Relaxed surfaces of NdTiO3Cl (C2/m)

Miller indices refer to the conventional cell with roughly a = 9.9 Å, b = 4.0 Å, c = 10.3 Å, beta = 106.1°. A slab's termination, or an adsorbate's site, needn't be the most stable one. Unless it was free, the lattice is the bulk crystal's, which may come from another functional.

A (001) slab (4 Cl, 4 Nd, 12 O and 4 Ti atoms), relaxed in r2SCAN:
24
Lattice="3.9793 0 0 -1.9896 4.8891 0 0 0 33.3282" pbc="T T F"
Cl 0 1.403 7.6
Nd 0 4.518 8.856
O 1.99 3.587 9.395
O 1.99 1.077 10.575
Ti 1.99 2.859 11.096
O 0 3.303 11.142
O 1.99 4.538 12.317
Ti 1.99 0.098 12.367
O 1.99 1.863 12.901
O 0 4.226 14.066
Nd 1.99 3.348 14.628
Cl 0 1.382 15.714
Cl 1.99 3.507 17.614
Nd 0 1.541 18.7
O 1.99 0.663 19.262
O 0 3.026 20.427
O 0 0.351 21.011
Ti 0 4.792 20.961
O 1.99 1.586 22.186
Ti 0 2.03 22.232
O 0 3.813 22.754
O 0 1.302 23.933
Nd 1.99 0.371 24.472
Cl 1.99 3.486 25.728
